Relaxed crystal structures

Ho2CuS (Cmcm), relaxed in HSE06:
{"group": "Cmcm", "cell": {"a": 3.856, "b": 22.417, "c": 3.905}, "sites": [["Ho", "4c", 0, 0.0711, 0.25], ["Ho", "4c", 0, 0.3135, 0.25], ["Cu", "4c", 0, 0.4621, 0.25], ["S", "4c", 0, 0.193, 0.25]]}

CuCd2GaS4 (I-4), relaxed in HSE06:
{"group": "I-4", "cell": {"a": 5.623, "c": 11.126}, "sites": [["Cu", "2a", 0, 0, 0], ["Cd", "2b", 0, 0, 0.5], ["Cd", "2c", 0, 0.5, 0.25], ["Ga", "2d", 0, 0.5, 0.75], ["S", "8g", 0.2154, 0.2545, 0.874]]}
